Relaxed surfaces of ScSiTe3 (P-31m)

Miller indices refer to the conventional cell with roughly a = 7.0 Å, c = 7.2 Å. A slab's termination, or an adsorbate's site, needn't be the most stable one. Unless it was free, the lattice is the bulk crystal's, which may come from another functional.

A (0001) slab (4 Sc, 4 Si and 12 Te atoms), relaxed in r2SCAN+rVV10:
20
Lattice="7.0231 0 0 -3.5116 6.0822 0 0 0 25.7725" pbc="T T F"
Te 4.612 0 7.45
Te 1.205 2.088 7.45
Te -2.306 3.994 7.45
Si 0 0 8.163
Sc 3.512 2.027 9.306
Sc 0 4.055 9.306
Si 0 0 10.448
Te 2.411 0 11.16
Te -1.205 2.088 11.16
Te 2.306 3.994 11.16
Te 4.612 0 14.613
Te 1.205 2.088 14.613
Te -2.306 3.994 14.613
Si 0 0 15.325
Sc 3.512 2.027 16.467
Sc 0 4.055 16.467
Si 0 0 17.609
Te 2.411 0 18.322
Te -1.205 2.088 18.322
Te 2.306 3.994 18.322
